Relaxed surfaces of NiPt2Sn3 (P63/mmc)

Miller indices refer to the conventional cell with roughly a = 4.1 Å, c = 16.0 Å. A slab's termination, or an adsorbate's site, needn't be the most stable one. Unless it was free, the lattice is the bulk crystal's, which may come from another functional.

A (10-10) slab (6 Ni, 12 Pt and 18 Sn atoms), relaxed in r2SCAN:
36
Lattice="4.0778 0 0 0 15.9718 0 0 0 23.6972" pbc="T T F"
Sn 0 3.993 7.198
Sn 0 9.191 7.297
Sn 0 14.767 7.297
Ni 2.039 0.01 8.407
Pt 2.039 2.588 8.353
Pt 2.039 5.398 8.353
Ni 2.039 7.976 8.407
Pt 2.039 10.587 8.376
Pt 2.039 13.371 8.376
Sn 0 1.211 9.472
Sn 0 6.775 9.472
Sn 0 11.979 9.492
Sn 2.039 3.993 10.643
Sn 2.039 9.203 10.677
Sn 2.039 14.754 10.677
Ni 0 0 11.849
Pt 0 2.592 11.832
Pt 0 5.394 11.832
Ni 0 7.986 11.849
Pt 0 10.578 11.865
Pt 0 13.38 11.865
Sn 2.039 1.217 13.02
Sn 2.039 6.768 13.02
Sn 2.039 11.979 13.054
Sn 0 3.993 14.205
Sn 0 9.197 14.225
Sn 0 14.761 14.225
Pt 2.039 2.601 15.321
Pt 2.039 5.385 15.321
Ni 2.039 7.996 15.29
Pt 2.039 10.574 15.344
Pt 2.039 13.384 15.344
Ni 2.039 15.962 15.29
Sn 0 1.205 16.4
Sn 0 6.781 16.4
Sn 0 11.979 16.499

A (10-10) slab with H added as an adsorbate (1 H, 12 Ni, 24 Pt and 36 Sn atoms), relaxed in r2SCAN with the first 48 atoms held:
73
Lattice="8.1555 0 0 0 15.9718 0 0 0 23.6972" pbc="T T F"
Sn 0 3.993 5.948
Sn 4.078 3.993 5.948
Sn 0 9.191 6.047
Sn 4.078 9.191 6.047
Sn 0 14.767 6.047
Sn 4.078 14.767 6.047
Pt 2.039 2.588 7.103
Pt 6.117 2.588 7.103
Pt 2.039 5.398 7.103
Pt 6.117 5.398 7.103
Pt 2.039 10.587 7.126
Pt 6.117 10.587 7.126
Pt 2.039 13.371 7.126
Pt 6.117 13.371 7.126
Ni 2.039 0.01 7.157
Ni 6.117 0.01 7.157
Ni 2.039 7.976 7.157
Ni 6.117 7.976 7.157
Sn 0 1.211 8.222
Sn 4.078 1.211 8.222
Sn 0 6.775 8.222
Sn 4.078 6.775 8.222
Sn 0 11.979 8.242
Sn 4.078 11.979 8.242
Sn 2.039 3.993 9.393
Sn 6.117 3.993 9.393
Sn 2.039 9.203 9.427
Sn 6.117 9.203 9.427
Sn 2.039 14.754 9.427
Sn 6.117 14.754 9.427
Ni 0 0 10.599
Ni 4.078 0 10.599
Pt 0 2.592 10.582
Pt 4.078 2.592 10.582
Pt 0 5.394 10.582
Pt 4.078 5.394 10.582
Ni 0 7.986 10.599
Ni 4.078 7.986 10.599
Pt 0 10.578 10.615
Pt 4.078 10.578 10.615
Pt 0 13.38 10.615
Pt 4.078 13.38 10.615
Sn 2.039 1.217 11.77
Sn 6.117 1.217 11.77
Sn 2.039 6.768 11.77
Sn 6.117 6.768 11.77
Sn 2.039 11.979 11.804
Sn 6.117 11.979 11.804
Sn 0.001 3.992 12.95
Sn 4.077 3.992 12.95
Sn 4.084 9.191 12.957
Sn 8.149 9.191 12.957
Sn 0.003 14.767 12.967
Sn 4.075 14.766 12.967
Ni 2.039 15.954 14.044
Ni 6.117 15.965 14.043
Pt 2.039 2.605 14.073
Pt 6.117 2.601 14.072
Pt 2.039 5.391 14.068
Pt 6.117 5.375 14.066
Ni 2.039 7.993 14.135
Ni 6.116 7.995 14.051
Pt 6.116 10.568 14.097
Pt 2.039 13.366 14.078
Pt 6.117 13.396 14.086
Pt 2.039 10.575 14.204
Sn 0.002 1.199 15.145
Sn 4.077 1.199 15.145
Sn 4.093 6.77 15.156
Sn 8.14 6.77 15.155
H 2.042 9.212 15.247
Sn 4.102 12.007 15.249
Sn 8.131 12.006 15.249

A (10-10) slab with H added as an adsorbate (1 H, 12 Ni, 24 Pt and 36 Sn atoms), relaxed in r2SCAN with the first 48 atoms held:
73
Lattice="8.1555 0 0 0 15.9718 0 0 0 23.6972" pbc="T T F"
Sn 0 3.993 5.948
Sn 4.078 3.993 5.948
Sn 0 9.191 6.047
Sn 4.078 9.191 6.047
Sn 0 14.767 6.047
Sn 4.078 14.767 6.047
Pt 2.039 2.588 7.103
Pt 6.117 2.588 7.103
Pt 2.039 5.398 7.103
Pt 6.117 5.398 7.103
Pt 2.039 10.587 7.126
Pt 6.117 10.587 7.126
Pt 2.039 13.371 7.126
Pt 6.117 13.371 7.126
Ni 2.039 0.01 7.157
Ni 6.117 0.01 7.157
Ni 2.039 7.976 7.157
Ni 6.117 7.976 7.157
Sn 0 1.211 8.222
Sn 4.078 1.211 8.222
Sn 0 6.775 8.222
Sn 4.078 6.775 8.222
Sn 0 11.979 8.242
Sn 4.078 11.979 8.242
Sn 2.039 3.993 9.393
Sn 6.117 3.993 9.393
Sn 2.039 9.203 9.427
Sn 6.117 9.203 9.427
Sn 2.039 14.754 9.427
Sn 6.117 14.754 9.427
Ni 0 0 10.599
Ni 4.078 0 10.599
Pt 0 2.592 10.582
Pt 4.078 2.592 10.582
Pt 0 5.394 10.582
Pt 4.078 5.394 10.582
Ni 0 7.986 10.599
Ni 4.078 7.986 10.599
Pt 0 10.578 10.615
Pt 4.078 10.578 10.615
Pt 0 13.38 10.615
Pt 4.078 13.38 10.615
Sn 2.039 1.217 11.77
Sn 6.117 1.217 11.77
Sn 2.039 6.768 11.77
Sn 6.117 6.768 11.77
Sn 2.039 11.979 11.804
Sn 6.117 11.979 11.804
Sn 0.004 3.993 12.943
Sn 4.074 3.993 12.943
Sn 4.079 9.193 12.966
Sn 8.154 9.193 12.966
Sn 4.079 14.765 12.966
Sn 8.154 14.765 12.966
Ni 2.039 0.012 14.025
Ni 2.039 7.974 14.025
Ni 6.117 7.998 14.045
Ni 6.117 15.96 14.045
Pt 6.117 2.606 14.068
Pt 6.117 5.38 14.068
Pt 2.039 10.563 14.089
Pt 6.117 10.571 14.092
Pt 2.039 13.395 14.089
Pt 6.117 13.387 14.092
Pt 2.039 2.596 14.185
Pt 2.039 5.39 14.185
Sn 4.102 1.173 15.162
Sn 8.131 1.173 15.162
Sn 4.102 6.813 15.162
Sn 8.131 6.813 15.162
Sn 0.002 11.979 15.23
Sn 4.076 11.979 15.23
H 2.039 3.993 15.267

A (10-10) slab with H added as an adsorbate (1 H, 12 Ni, 24 Pt and 36 Sn atoms), relaxed in r2SCAN with the first 48 atoms held:
73
Lattice="8.1555 0 0 0 15.9718 0 0 0 23.6972" pbc="T T F"
Sn 0 3.993 5.948
Sn 4.078 3.993 5.948
Sn 0 9.191 6.047
Sn 4.078 9.191 6.047
Sn 0 14.767 6.047
Sn 4.078 14.767 6.047
Pt 2.039 2.588 7.103
Pt 6.117 2.588 7.103
Pt 2.039 5.398 7.103
Pt 6.117 5.398 7.103
Pt 2.039 10.587 7.126
Pt 6.117 10.587 7.126
Pt 2.039 13.371 7.126
Pt 6.117 13.371 7.126
Ni 2.039 0.01 7.157
Ni 6.117 0.01 7.157
Ni 2.039 7.976 7.157
Ni 6.117 7.976 7.157
Sn 0 1.211 8.222
Sn 4.078 1.211 8.222
Sn 0 6.775 8.222
Sn 4.078 6.775 8.222
Sn 0 11.979 8.242
Sn 4.078 11.979 8.242
Sn 2.039 3.993 9.393
Sn 6.117 3.993 9.393
Sn 2.039 9.203 9.427
Sn 6.117 9.203 9.427
Sn 2.039 14.754 9.427
Sn 6.117 14.754 9.427
Ni 0 0 10.599
Ni 4.078 0 10.599
Pt 0 2.592 10.582
Pt 4.078 2.592 10.582
Pt 0 5.394 10.582
Pt 4.078 5.394 10.582
Ni 0 7.986 10.599
Ni 4.078 7.986 10.599
Pt 0 10.578 10.615
Pt 4.078 10.578 10.615
Pt 0 13.38 10.615
Pt 4.078 13.38 10.615
Sn 2.039 1.217 11.77
Sn 6.117 1.217 11.77
Sn 2.039 6.768 11.77
Sn 6.117 6.768 11.77
Sn 2.039 11.979 11.804
Sn 6.117 11.979 11.804
Sn 0 3.993 12.953
Sn 4.078 3.993 12.958
Sn 0 9.186 12.975
Sn 4.078 9.215 12.992
Sn 4.078 14.743 12.992
Sn 0 14.772 12.975
Ni 2.041 7.99 14.035
Ni 6.115 7.99 14.035
Ni 2.041 15.968 14.035
Ni 6.115 15.968 14.035
Pt 2.033 2.601 14.069
Pt 6.122 2.601 14.069
Pt 2.033 5.385 14.069
Pt 6.122 5.385 14.069
Pt 2.027 10.568 14.096
Pt 6.128 10.568 14.096
Pt 2.027 13.389 14.096
Pt 6.128 13.389 14.096
Sn 4.078 1.208 15.139
Sn 4.078 6.778 15.139
Sn 0 1.197 15.167
Sn 0 6.789 15.167
Sn 0 11.979 15.2
Sn 4.078 11.979 15.232
H 0 11.979 16.933

A (10-10) slab with S added as an adsorbate (12 Ni, 24 Pt, 1 S and 36 Sn atoms), relaxed in r2SCAN with the first 48 atoms held:
73
Lattice="8.1555 0 0 0 15.9718 0 0 0 23.6972" pbc="T T F"
Sn 0 3.993 5.948
Sn 4.078 3.993 5.948
Sn 0 9.191 6.047
Sn 4.078 9.191 6.047
Sn 0 14.767 6.047
Sn 4.078 14.767 6.047
Pt 2.039 2.588 7.103
Pt 6.117 2.588 7.103
Pt 2.039 5.398 7.103
Pt 6.117 5.398 7.103
Pt 2.039 10.587 7.126
Pt 6.117 10.587 7.126
Pt 2.039 13.371 7.126
Pt 6.117 13.371 7.126
Ni 2.039 0.01 7.157
Ni 6.117 0.01 7.157
Ni 2.039 7.976 7.157
Ni 6.117 7.976 7.157
Sn 0 1.211 8.222
Sn 4.078 1.211 8.222
Sn 0 6.775 8.222
Sn 4.078 6.775 8.222
Sn 0 11.979 8.242
Sn 4.078 11.979 8.242
Sn 2.039 3.993 9.393
Sn 6.117 3.993 9.393
Sn 2.039 9.203 9.427
Sn 6.117 9.203 9.427
Sn 2.039 14.754 9.427
Sn 6.117 14.754 9.427
Ni 0 0 10.599
Ni 4.078 0 10.599
Pt 0 2.592 10.582
Pt 4.078 2.592 10.582
Pt 0 5.394 10.582
Pt 4.078 5.394 10.582
Ni 0 7.986 10.599
Ni 4.078 7.986 10.599
Pt 0 10.578 10.615
Pt 4.078 10.578 10.615
Pt 0 13.38 10.615
Pt 4.078 13.38 10.615
Sn 2.039 1.217 11.77
Sn 6.117 1.217 11.77
Sn 2.039 6.768 11.77
Sn 6.117 6.768 11.77
Sn 2.039 11.979 11.804
Sn 6.117 11.979 11.804
Sn 0.003 3.973 12.949
Sn 4.079 3.956 12.957
Sn 0.005 9.182 12.963
Sn 4.067 9.18 12.961
Sn 4.125 14.74 12.959
Sn 8.102 14.749 12.95
Ni 2.054 15.939 13.947
Ni 6.116 7.974 14.039
Pt 2.027 2.576 14.102
Pt 6.126 2.585 14.07
Pt 2.043 5.362 14.08
Pt 6.116 5.37 14.057
Ni 2.037 7.989 14.052
Pt 6.108 10.538 14.068
Pt 2.038 10.571 14.088
Pt 6.12 13.355 14.132
Ni 6.114 15.953 14.103
Pt 2.017 13.374 14.21
Sn 0.001 6.767 15.147
Sn 4.077 6.773 15.145
Sn 0.03 1.112 15.234
Sn 4.063 1.165 15.214
Sn 4.099 11.918 15.271
Sn 8.123 11.892 15.287
S 1.948 15.034 15.939

A (10-10) slab with S added as an adsorbate (12 Ni, 24 Pt, 1 S and 36 Sn atoms), relaxed in r2SCAN with the first 48 atoms held:
73
Lattice="8.1555 0 0 0 15.9718 0 0 0 23.6972" pbc="T T F"
Sn 0 3.993 5.948
Sn 4.078 3.993 5.948
Sn 0 9.191 6.047
Sn 4.078 9.191 6.047
Sn 0 14.767 6.047
Sn 4.078 14.767 6.047
Pt 2.039 2.588 7.103
Pt 6.117 2.588 7.103
Pt 2.039 5.398 7.103
Pt 6.117 5.398 7.103
Pt 2.039 10.587 7.126
Pt 6.117 10.587 7.126
Pt 2.039 13.371 7.126
Pt 6.117 13.371 7.126
Ni 2.039 0.01 7.157
Ni 6.117 0.01 7.157
Ni 2.039 7.976 7.157
Ni 6.117 7.976 7.157
Sn 0 1.211 8.222
Sn 4.078 1.211 8.222
Sn 0 6.775 8.222
Sn 4.078 6.775 8.222
Sn 0 11.979 8.242
Sn 4.078 11.979 8.242
Sn 2.039 3.993 9.393
Sn 6.117 3.993 9.393
Sn 2.039 9.203 9.427
Sn 6.117 9.203 9.427
Sn 2.039 14.754 9.427
Sn 6.117 14.754 9.427
Ni 0 0 10.599
Ni 4.078 0 10.599
Pt 0 2.592 10.582
Pt 4.078 2.592 10.582
Pt 0 5.394 10.582
Pt 4.078 5.394 10.582
Ni 0 7.986 10.599
Ni 4.078 7.986 10.599
Pt 0 10.578 10.615
Pt 4.078 10.578 10.615
Pt 0 13.38 10.615
Pt 4.078 13.38 10.615
Sn 2.039 1.217 11.77
Sn 6.117 1.217 11.77
Sn 2.039 6.768 11.77
Sn 6.117 6.768 11.77
Sn 2.039 11.979 11.804
Sn 6.117 11.979 11.804
Sn 4.078 3.984 12.949
Sn 0 9.138 12.9
Sn 0 14.759 12.946
Sn 0 3.992 12.957
Sn 4.078 14.791 12.952
Sn 4.078 9.371 13.058
Ni 2.032 0.006 14.04
Ni 6.124 0.006 14.04
Ni 2.046 8 14.029
Ni 6.109 8 14.029
Pt 2.04 2.609 14.075
Pt 6.115 2.609 14.075
Pt 2.044 5.388 14.07
Pt 6.112 5.388 14.07
Pt 2.082 13.397 14.112
Pt 6.073 13.397 14.112
Pt 1.903 10.589 14.185
Pt 6.252 10.589 14.185
Sn 4.078 1.199 15.148
Sn 0 6.802 15.133
Sn 4.078 6.81 15.104
Sn 0 1.218 15.154
Sn 4.078 11.902 15.183
S 0 10.43 15.731
Sn 0 12.928 15.723
